Relaxed structures: Cmc21 Si2N2O(010) on P63mc BeO(11-20)

1 cell of Si2N2O(010) on 2 of BeO(11-20), with [001] along [1-100]; the film is strained by −1.6% and −4.0% in the plane and +1.1% along its normal. The learned potential PET-MAD placed the film on the substrate, for up to three pairs of terminations. DFT then relaxed up to 6 Å on each side of the interface, with the rest of the substrate held and the rest of the film rigid, and the same atoms of each slab alone.

The strained slab of Cmc21 Si2N2O(010) alone (28 N, 14 O and 28 Si atoms), relaxed in r2SCAN+rVV10:
70
Lattice="0 4.657 0 -8.7324 0 0 0 0 32" pbc="T T F"
O -6.12 1.27 6.873
N -7.947 3.78 6.934
N -4.294 3.781 6.936
Si -7.543 0.626 7.287
Si -4.697 0.627 7.288
O -1.754 3.269 7.812
Si -0.175 3.149 8.149
Si -3.333 3.15 8.15
N -8.447 1.51 8.388
N -3.794 1.512 8.39
N -8.666 3.805 9.762
N -3.574 3.806 9.763
Si -3.296 0.811 9.899
Si -0.211 0.81 9.898
O -1.753 1.206 10.163
O -6.12 3.466 10.574
Si -7.663 3.145 10.981
Si -4.577 3.147 10.982
N -7.982 1.482 11.141
N -4.257 1.484 11.142
N -7.971 3.809 12.538
N -4.271 3.811 12.539
Si -7.651 0.81 12.684
Si -4.589 0.812 12.684
O -6.12 1.137 13.082
O -1.753 3.465 13.369
Si -3.285 3.138 13.765
Si -0.222 3.14 13.766
N -8.638 1.482 13.91
N -3.605 1.482 13.911
N -8.637 3.811 15.315
N -3.605 3.809 15.313
Si -3.285 0.81 15.459
Si -0.223 0.812 15.459
O -1.754 1.137 15.857
O -6.119 3.465 16.144
Si -7.651 3.138 16.54
Si -4.588 3.14 16.542
N -7.972 1.482 16.686
N -4.271 1.482 16.685
N -7.971 3.809 18.088
N -4.271 3.811 18.09
Si -7.651 0.81 18.234
Si -4.589 0.812 18.235
O -6.12 1.137 18.632
O -1.753 3.465 18.92
Si -3.285 3.138 19.315
Si -0.222 3.14 19.317
N -8.638 1.482 19.46
N -3.605 1.482 19.462
N -8.618 3.813 20.856
N -3.619 3.812 20.857
Si -3.297 0.815 21.017
Si -0.209 0.817 21.017
O -1.754 1.133 21.414
O -6.118 3.525 21.838
Si -7.662 3.139 22.104
Si -4.574 3.139 22.105
N -7.938 1.478 22.231
N -4.295 1.478 22.235
N -8.152 3.84 23.613
N -4.085 3.838 23.615
Si -7.699 0.823 23.845
Si -4.537 0.822 23.849
O -6.119 0.951 24.167
Si -3.169 2.953 24.704
Si -0.336 2.957 24.703
N -8.681 1.447 25.041
N -3.559 1.445 25.049
O -1.754 3.612 25.122

The interface (48 Be, 28 N, 62 O and 28 Si atoms), relaxed in r2SCAN+rVV10:
166
Lattice="0 4.657 0 -8.7324 0 0 0 0 48" pbc="T T F"
O -5.976 0.756 6.507
O -1.61 0.756 6.507
O -8.159 3.904 6.508
O -3.793 3.904 6.508
Be -4.474 0.61 6.688
Be -0.107 0.61 6.688
Be -6.658 4.052 6.688
Be -2.291 4.052 6.688
O -8.194 1.551 7.803
Be -6.546 1.57 7.771
O -3.828 1.551 7.803
Be -2.18 1.57 7.771
Be -8.73 3.09 7.771
O -6.012 3.108 7.802
Be -4.364 3.09 7.771
O -1.646 3.108 7.802
O -6.017 0.781 9.16
Be -4.371 0.772 9.176
O -1.651 0.781 9.16
Be -0.004 0.772 9.176
O -8.2 3.877 9.161
Be -6.554 3.886 9.177
O -3.833 3.877 9.161
Be -2.188 3.886 9.177
O -8.2 1.552 10.498
Be -6.55 1.552 10.498
O -3.833 1.552 10.498
Be -2.183 1.552 10.498
O -6.017 3.105 10.498
Be -4.366 3.105 10.498
O -1.65 3.105 10.498
Be 0 3.105 10.498
O -6.017 0.776 11.842
Be -4.366 0.776 11.842
O -1.65 0.776 11.842
Be 0 0.776 11.842
O -8.2 3.881 11.842
Be -6.55 3.881 11.842
O -3.833 3.881 11.842
Be -2.183 3.881 11.842
O -8.2 1.552 13.187
Be -6.55 1.552 13.187
O -3.833 1.552 13.187
Be -2.183 1.552 13.187
O -6.017 3.105 13.187
Be -4.366 3.105 13.187
O -1.65 3.105 13.187
Be 0 3.105 13.187
O -6.017 0.776 14.531
Be -4.366 0.776 14.531
O -1.65 0.776 14.531
Be 0 0.776 14.531
O -8.2 3.881 14.531
Be -6.55 3.881 14.531
O -3.833 3.881 14.531
Be -2.183 3.881 14.531
O -8.2 1.552 15.875
Be -6.55 1.552 15.875
O -3.833 1.552 15.875
Be -2.183 1.552 15.875
O -6.017 3.105 15.875
Be -4.366 3.105 15.875
O -1.65 3.105 15.875
Be 0 3.105 15.875
O -6.013 0.775 17.195
Be -4.365 0.769 17.215
O -1.649 0.773 17.226
Be 0 0.772 17.229
O -8.205 3.878 17.23
Be -6.555 3.881 17.199
O -3.829 3.877 17.229
Be -2.181 3.873 17.228
Be -6.55 1.563 18.513
O -6.018 3.104 18.497
O -8.206 1.542 18.599
O -3.819 1.542 18.591
Be -2.171 1.551 18.553
Be -4.373 3.099 18.581
O -1.652 3.098 18.563
Be -0.008 3.103 18.599
O -5.999 0.769 19.82
Be -4.383 0.711 19.866
Be -0.008 0.732 19.94
Be -6.558 3.881 19.868
O -3.807 3.865 19.942
O -1.655 0.756 19.952
Be -2.164 3.849 19.974
O -8.209 3.87 19.951
Be -6.48 1.694 21.031
O -5.958 3.094 21.032
Be -2.255 1.688 21.07
O -1.615 3.021 21.209
O -8.157 1.497 21.337
Be -4.444 3.175 21.334
O -3.83 1.478 21.386
Be -0.052 3.126 21.416
O -6.104 1.001 22.443
Si -7.72 0.711 22.786
Si -4.499 0.748 22.787
N -8.211 3.805 22.832
N -4.094 3.815 22.833
N -8.034 1.479 24.252
N -4.231 1.503 24.264
Si -7.729 3.149 24.328
Si -4.57 3.169 24.334
O -6.152 3.436 24.631
O -1.77 1.129 25.118
Si -3.3 0.81 25.519
Si -0.242 0.797 25.512
N -8.622 3.804 25.647
N -3.669 3.82 25.649
N -8.659 1.476 27.054
N -3.618 1.483 27.06
Si -3.314 3.145 27.187
Si -0.237 3.138 27.188
O -1.775 3.484 27.563
O -6.14 1.143 27.88
Si -7.672 0.807 28.281
Si -4.609 0.809 28.282
N -7.992 3.808 28.427
N -4.292 3.808 28.425
N -7.992 1.478 29.829
N -4.292 1.48 29.83
Si -7.672 3.136 29.974
Si -4.61 3.138 29.975
O -6.141 3.463 30.372
O -1.774 1.134 30.66
Si -3.305 0.807 31.056
Si -0.242 0.809 31.057
N -8.659 3.808 31.201
N -3.626 3.808 31.202
N -8.658 1.48 32.605
N -3.626 1.478 32.604
Si -3.306 3.136 32.749
Si -0.243 3.138 32.75
O -1.775 3.463 33.148
O -6.14 1.134 33.435
Si -7.672 0.807 33.831
Si -4.609 0.809 33.832
N -7.992 3.808 33.977
N -4.292 3.808 33.976
N -7.992 1.478 35.379
N -4.292 1.48 35.38
Si -7.672 3.136 35.525
Si -4.61 3.138 35.525
O -6.141 3.463 35.923
O -1.775 1.149 36.192
Si -3.302 0.812 36.604
Si -0.248 0.81 36.603
N -8.672 3.806 36.738
N -3.608 3.808 36.739
N -8.676 1.476 38.154
N -3.605 1.479 38.155
Si -3.285 3.134 38.278
Si -0.262 3.132 38.279
O -1.774 3.505 38.7
O -6.142 1.102 38.894
Si -7.68 0.849 39.413
Si -4.603 0.851 39.412
N -7.975 3.826 39.488
N -4.301 3.828 39.491
Si -7.481 2.981 40.833
Si -4.795 2.987 40.838
N -7.95 1.454 40.962
N -4.338 1.457 40.962
O -6.14 3.606 41.529

The strained slab of Cmc21 Si2N2O(010) alone (28 N, 14 O and 28 Si atoms), relaxed in r2SCAN+rVV10:
70
Lattice="0 4.657 0 -8.7324 0 0 0 0 33.6" pbc="T T F"
O -6.139 1.265 7.17
N -7.944 3.777 7.731
N -4.335 3.778 7.731
Si -7.486 0.648 7.856
Si -4.791 0.65 7.855
N -7.987 1.49 9.199
N -4.291 1.491 9.199
Si -7.679 3.169 9.279
Si -4.6 3.17 9.279
O -6.139 3.391 9.8
O -1.773 1.175 9.993
Si -3.284 0.801 10.42
Si -0.263 0.8 10.42
N -8.674 3.803 10.543
N -3.605 3.804 10.543
N -8.669 1.473 11.959
N -3.609 1.474 11.959
Si -3.301 3.137 12.095
Si -0.246 3.136 12.096
O -1.773 3.473 12.507
O -6.139 1.139 12.774
Si -7.67 0.802 13.178
Si -4.607 0.804 13.179
N -7.991 3.803 13.324
N -4.291 3.803 13.322
N -7.99 1.473 14.726
N -4.29 1.475 14.727
Si -7.671 3.131 14.871
Si -4.608 3.133 14.872
O -6.139 3.458 15.269
O -1.772 1.129 15.557
Si -3.304 0.802 15.953
Si -0.241 0.804 15.954
N -8.657 3.803 16.097
N -3.625 3.803 16.099
N -8.656 1.475 17.502
N -3.624 1.473 17.501
Si -3.304 3.131 17.646
Si -0.242 3.133 17.647
O -1.773 3.458 18.044
O -6.139 1.129 18.332
Si -7.67 0.802 18.728
Si -4.607 0.804 18.729
N -7.991 3.803 18.874
N -4.291 3.803 18.872
N -7.99 1.473 20.276
N -4.29 1.475 20.277
Si -7.671 3.131 20.421
Si -4.608 3.133 20.422
O -6.139 3.458 20.82
O -1.774 1.144 21.089
Si -3.3 0.807 21.501
Si -0.247 0.805 21.5
N -8.67 3.801 21.635
N -3.607 3.803 21.635
N -8.675 1.471 23.051
N -3.603 1.474 23.052
Si -3.284 3.129 23.175
Si -0.26 3.127 23.176
O -1.772 3.5 23.597
O -6.141 1.097 23.79
Si -7.678 0.844 24.31
Si -4.602 0.846 24.309
N -7.974 3.821 24.385
N -4.3 3.823 24.388
Si -7.479 2.975 25.73
Si -4.793 2.982 25.735
N -7.948 1.449 25.859
N -4.337 1.452 25.858
O -6.139 3.601 26.426
